Relaxed structures: CaMn2NAs

One point defect at a time was put into CaMn2NAs: As-on-N antisite; Mn-on-Ca antisite; Ca interstitial. The perfect cell has 30 atoms. Its lattice was held, and the atoms relaxed.

A neutral As-on-N antisite in CaMn2NAs (Cmcm), 30-atom cell, spin-polarized, relaxed in r2SCAN:
{"group": "C2/m", "cell": {"a": 11.664, "b": 11.287, "c": 7.258, "beta": 90.0}, "sites": [["As", "2a", 0, 0, 0], ["As", "4i", 0.2329, 0.5, 0.7457], ["As", "8j", 0.24, 0.1702, 0.7446], ["Ca", "4i", 0.0331, 0.5, 0.2484], ["Ca", "8j", 0.0368, 0.1776, 0.265], ["Mn", "4i", 0.1569, 0, 0.5536], ["Mn", "4i", 0.1915, 0, 0.9397], ["Mn", "8j", 0.1559, 0.3317, 0.9473], ["Mn", "8j", 0.1568, 0.3355, 0.5548], ["N", "2c", 0, 0, 0.5], ["N", "4g", 0, 0.3358, 0], ["N", "4h", 0, 0.336, 0.5]]}

A neutral As-on-N antisite in CaMn2NAs (Cmcm), 30-atom cell, spin-polarized, relaxed in PBEsol:
30
Lattice="0 0 -7.027 5.5145 -5.3166 0 -5.5145 -5.3166 0" pbc="T T T"
Mn -0.013 -8.908 -6.66
Mn -1.825 -3.591 -6.66
Mn 1.838 -3.206 -6.627
Ca -3.676 -5.736 -5.272
As 1.838 -8.172 -5.224
As -1.807 -8.133 -5.235
Ca -0.109 -5.77 -5.161
Ca 3.785 -5.77 -5.161
As -0.031 -2.816 -5.235
Mn 0.02 -8.905 -3.893
Mn -1.859 -3.588 -3.893
Mn 1.838 -3.577 -3.898
N -5.47 -5.317 -3.513
N -1.883 -5.317 -3.513
N 1.838 -5.316 -3.514
Mn 1.838 -7.057 -3.131
Mn -1.856 -7.045 -3.133
Mn 0.018 -1.729 -3.133
Ca -0.109 -4.863 -1.867
Ca 3.785 -4.863 -1.867
As -0.03 -7.818 -1.79
Ca -3.676 -4.898 -1.754
As -1.808 -2.501 -1.79
As 1.838 -2.461 -1.807
Mn 1.838 -7.422 -0.401
Mn -1.826 -7.043 -0.366
Mn -0.012 -1.727 -0.366
N -1.828 -5.318 0
As 1.838 -5.314 0.001
N 5.504 -5.318 0

A neutral Mn-on-Ca antisite in CaMn2NAs (Cmcm), 30-atom cell, spin-polarized, relaxed in r2SCAN:
30
Lattice="0 0 -7.258 5.6436 -5.8319 0 -5.6436 -5.8319 0" pbc="T T T"
Mn 0 -9.85 -6.887
Mn -1.881 -4.018 -6.887
Mn 1.881 -4.034 -6.87
As 1.881 -8.9 -5.462
Ca -0.036 -6.241 -5.482
Ca 3.798 -6.241 -5.482
As -1.876 -8.936 -5.448
As -0.005 -3.104 -5.448
Mn -3.762 -5.854 -4.973
Mn 0.021 -9.813 -4.03
Mn -1.902 -3.981 -4.03
Mn 1.881 -4.026 -4.026
N -5.492 -5.827 -3.709
N -2.033 -5.827 -3.709
N 1.881 -5.853 -3.64
Mn -1.933 -7.685 -3.28
Mn 0.052 -1.853 -3.28
Mn 1.881 -7.681 -3.248
As -0.023 -8.595 -1.834
Ca 0.012 -5.458 -1.809
Ca 3.751 -5.458 -1.809
As -1.858 -2.763 -1.834
As 1.881 -2.795 -1.805
Ca -3.762 -5.44 -1.735
Mn -1.917 -7.663 -0.358
Mn 1.881 -7.7 -0.403
Mn 0.036 -1.831 -0.358
N -1.797 -5.831 -0.065
N 5.559 -5.831 -0.065
N 1.881 -5.867 -0.019

A neutral Mn-on-Ca antisite in CaMn2NAs (Cmcm), 30-atom cell, spin-polarized, relaxed in PBEsol:
30
Lattice="0 0 -7.027 5.5145 -5.3166 0 -5.5145 -5.3166 0" pbc="T T T"
Mn -0.003 -8.924 -6.665
Mn -1.836 -3.607 -6.665
Mn 1.838 -3.612 -6.653
As 1.838 -8.168 -5.3
As -1.836 -8.144 -5.291
Ca -0.014 -5.752 -5.289
Ca 3.691 -5.752 -5.289
As -0.002 -2.827 -5.291
Mn -3.676 -5.516 -4.804
Mn 0.034 -8.903 -3.92
Mn -1.872 -3.587 -3.92
Mn 1.838 -3.564 -3.906
N -5.436 -5.317 -3.565
N -1.917 -5.317 -3.565
N 1.838 -5.303 -3.536
Mn -1.894 -7.065 -3.173
Mn 1.838 -7.046 -3.152
Mn 0.056 -1.748 -3.173
As -0.022 -7.81 -1.777
Ca 0 -4.896 -1.78
Ca 3.677 -4.896 -1.78
As -1.816 -2.494 -1.777
Ca -3.676 -4.893 -1.681
As 1.838 -2.499 -1.728
Mn 1.838 -7.078 -0.397
Mn -1.845 -7.047 -0.365
Mn 0.006 -1.73 -0.365
N -1.803 -5.328 -0.021
N 1.838 -5.345 -0.012
N 5.479 -5.328 -0.021

A neutral Ca interstitial in CaMn2NAs (Cmcm), 30-atom cell, spin-polarized, relaxed in r2SCAN:
31
Lattice="0 0 -7.258 5.6436 -5.8319 0 -5.6436 -5.8319 0" pbc="T T T"
N -5.452 -5.811 -7.203
N 1.69 -5.811 -7.203
Mn -1.881 -3.999 -7.041
Mn 0.3 -9.78 -6.848
Mn 1.581 -3.948 -6.848
As -1.881 -9.086 -5.509
As 2.082 -8.799 -5.51
Ca 3.762 -6.538 -5.509
Ca -3.673 -6.249 -5.509
Ca -0.089 -6.249 -5.509
As -0.201 -2.967 -5.51
Mn 0.309 -9.779 -4.17
Mn 1.572 -3.947 -4.17
Mn -1.881 -3.997 -3.975
N -5.452 -5.808 -3.812
N 1.689 -5.808 -3.812
N -1.881 -5.853 -3.655
Mn -1.881 -7.71 -3.339
Mn 1.809 -7.619 -3.303
Mn 0.073 -1.787 -3.303
Ca 3.762 -5.133 -3.129
As -0.031 -8.693 -1.881
Ca -3.708 -5.475 -1.879
Ca -0.054 -5.475 -1.879
As 1.912 -2.861 -1.881
As -1.881 -2.503 -1.877
Ca 3.762 -5.161 -0.651
Mn 1.804 -7.623 -0.455
Mn 0.077 -1.791 -0.455
Mn -1.881 -7.713 -0.42
N -1.881 -5.856 -0.104

A neutral Ca interstitial in CaMn2NAs (Cmcm), 30-atom cell, spin-polarized, relaxed in PBEsol:
31
Lattice="0 0 -7.027 5.5145 -5.3166 0 -5.5145 -5.3166 0" pbc="T T T"
N -5.293 -5.306 -6.974
N 1.616 -5.306 -6.974
Mn -1.838 -3.556 -6.775
Mn 0.175 -8.864 -6.629
Mn 1.663 -3.548 -6.629
As -1.838 -8.223 -5.334
As 1.961 -8.118 -5.334
Ca 3.676 -5.917 -5.333
Ca -3.577 -5.759 -5.334
Ca -0.1 -5.759 -5.334
As -0.123 -2.802 -5.334
Mn 0.176 -8.864 -4.038
Mn 1.663 -3.547 -4.038
Mn -1.838 -3.556 -3.892
N -5.293 -5.306 -3.694
N 1.616 -5.306 -3.694
N -1.838 -5.296 -3.549
Mn -1.838 -7.046 -3.23
Mn 1.764 -7.02 -3.209
Mn 0.074 -1.703 -3.209
Ca 3.676 -4.797 -2.981
As -0.045 -7.846 -1.82
Ca -3.637 -4.876 -1.82
Ca -0.04 -4.876 -1.82
As 1.883 -2.529 -1.82
As -1.838 -2.353 -1.82
Ca 3.676 -4.798 -0.66
Mn -1.838 -7.047 -0.411
Mn 1.764 -7.02 -0.431
Mn 0.074 -1.704 -0.431
N -1.838 -5.296 -0.092
